Relaxed surfaces of CoSi2 (Fm-3m)

Miller indices refer to the conventional cell with roughly a = 5.3 Å. A slab's termination, or an adsorbate's site, needn't be the most stable one. Unless it was free, the lattice is the bulk crystal's, which may come from another functional.

A (111) slab (3 Co and 6 Si atoms), relaxed in r2SCAN:
9
Lattice="3.7582 0 0 -1.8791 3.2547 0 0 0 21.6915" pbc="T T F"
Si 1.879 1.085 7.099
Co 0 0 7.753
Si 0 2.17 8.544
Si 0 0 10.05
Co 0 2.17 10.846
Si 1.879 1.085 11.641
Si 0 2.17 13.147
Co 1.879 1.085 13.938
Si 0 0 14.592

A (111) slab with H added as an adsorbate (9 Co, 1 H and 18 Si atoms), relaxed in r2SCAN with the first 15 atoms held:
28
Lattice="0 6.5094 0 -5.6373 3.2547 0 0 0 21.6915" pbc="T T F"
Si -1.879 1.085 5.849
Si -3.758 4.34 5.849
Si 0 4.34 5.849
Co 0 0 6.503
Co -1.879 3.255 6.503
Co -3.758 6.509 6.503
Si -3.758 2.17 7.294
Si 0 2.17 7.294
Si -1.879 5.425 7.294
Si 0 0 8.8
Si -1.879 3.255 8.8
Si -3.758 6.509 8.8
Co -3.758 2.17 9.596
Co 0 2.17 9.596
Co -1.879 5.425 9.596
Si -3.757 4.341 10.393
Si -0.002 4.34 10.379
Si -1.88 7.593 10.379
Si -3.756 2.178 11.88
Si -5.629 5.422 11.88
Si -1.911 5.406 11.881
Co -1.871 1.083 12.693
Co -5.635 7.602 12.693
Co -3.761 4.338 12.782
Si -1.84 3.238 13.315
Si -0.033 6.49 13.34
Si -3.753 6.551 13.315
H -4.382 3.979 14.201

A (111) slab with H added as an adsorbate (9 Co, 1 H and 18 Si atoms), relaxed in r2SCAN with the first 15 atoms held:
28
Lattice="0 6.5094 0 -5.6373 3.2547 0 0 0 21.6915" pbc="T T F"
Si -1.879 1.085 5.849
Si -3.758 4.34 5.849
Si 0 4.34 5.849
Co 0 0 6.503
Co -1.879 3.255 6.503
Co -3.758 6.509 6.503
Si -3.758 2.17 7.294
Si 0 2.17 7.294
Si -1.879 5.425 7.294
Si 0 0 8.8
Si -1.879 3.255 8.8
Si -3.758 6.509 8.8
Co -3.758 2.17 9.596
Co 0 2.17 9.596
Co -1.879 5.425 9.596
Si -1.882 1.086 10.317
Si -3.756 4.341 10.317
Si 0 4.337 10.317
Si -3.773 2.178 11.896
Si 0 2.153 11.896
Si -1.864 5.433 11.896
Co -1.894 1.094 12.599
Co -3.743 4.348 12.599
Co 0 4.322 12.599
Si -1.879 3.255 13.224
Si -3.758 6.509 13.224
Si 0 0 13.303
H 0 0 14.799

A (111) slab with S added as an adsorbate (9 Co, 1 S and 18 Si atoms), relaxed in r2SCAN with the first 15 atoms held:
28
Lattice="0 6.5094 0 -5.6373 3.2547 0 0 0 21.6915" pbc="T T F"
Si -1.879 1.085 5.849
Si -3.758 4.34 5.849
Si 0 4.34 5.849
Co 0 0 6.503
Co -1.879 3.255 6.503
Co -3.758 6.509 6.503
Si -3.758 2.17 7.294
Si 0 2.17 7.294
Si -1.879 5.425 7.294
Si 0 0 8.8
Si -1.879 3.255 8.8
Si -3.758 6.509 8.8
Co -3.758 2.17 9.596
Co 0 2.17 9.596
Co -1.879 5.425 9.596
Si -1.885 1.093 10.37
Si -3.768 4.341 10.37
Si -5.631 7.591 10.361
Si -0.015 2.188 11.879
Si -1.873 5.421 11.871
Si -3.782 8.683 11.879
Co -1.884 1.149 12.704
Co -3.816 4.312 12.704
Co -5.58 7.561 12.657
Si -3.69 6.47 13.255
Si -1.9 3.355 13.454
Si -0.098 6.477 13.454
S -0.51 4.634 14.817

A (111) slab with S added as an adsorbate (9 Co, 1 S and 18 Si atoms), relaxed in r2SCAN with the first 15 atoms held:
28
Lattice="0 6.5094 0 -5.6373 3.2547 0 0 0 21.6915" pbc="T T F"
Si -1.879 1.085 5.849
Si -3.758 4.34 5.849
Si 0 4.34 5.849
Co 0 0 6.503
Co -1.879 3.255 6.503
Co -3.758 6.509 6.503
Si -3.758 2.17 7.294
Si 0 2.17 7.294
Si -1.879 5.425 7.294
Si 0 0 8.8
Si -1.879 3.255 8.8
Si -3.758 6.509 8.8
Co -3.758 2.17 9.596
Co 0 2.17 9.596
Co -1.879 5.425 9.596
Si -3.752 4.337 10.316
Si -5.632 7.59 10.316
Si -1.879 1.085 10.398
Si -3.712 2.143 11.89
Si -0.019 2.131 11.872
Si -1.855 5.461 11.872
Co -3.743 4.326 12.608
Co -5.618 7.588 12.608
Co -1.903 1.099 12.827
Si -1.86 3.324 13.254
Si -3.809 6.459 13.254
Si -5.562 3.211 13.357
S -1.136 0.656 14.913

A (111) slab with S added as an adsorbate (9 Co, 1 S and 18 Si atoms), relaxed in r2SCAN with the first 15 atoms held:
28
Lattice="0 6.5094 0 -5.6373 3.2547 0 0 0 21.6915" pbc="T T F"
Si -1.879 1.085 5.849
Si -3.758 4.34 5.849
Si 0 4.34 5.849
Co 0 0 6.503
Co -1.879 3.255 6.503
Co -3.758 6.509 6.503
Si -3.758 2.17 7.294
Si 0 2.17 7.294
Si -1.879 5.425 7.294
Si 0 0 8.8
Si -1.879 3.255 8.8
Si -3.758 6.509 8.8
Co -3.758 2.17 9.596
Co 0 2.17 9.596
Co -1.879 5.425 9.596
Si -3.758 4.34 10.283
Si -1.879 1.085 10.39
Si 0 4.34 10.39
Si -0.016 2.179 11.894
Si -1.863 5.434 11.894
Si -3.758 8.661 11.894
Co -3.758 4.34 12.488
Co -1.879 1.085 12.752
Co 0 4.34 12.752
Si -5.587 3.284 13.391
Si -1.929 3.284 13.391
Si -3.758 6.452 13.391
S -3.758 4.34 14.743
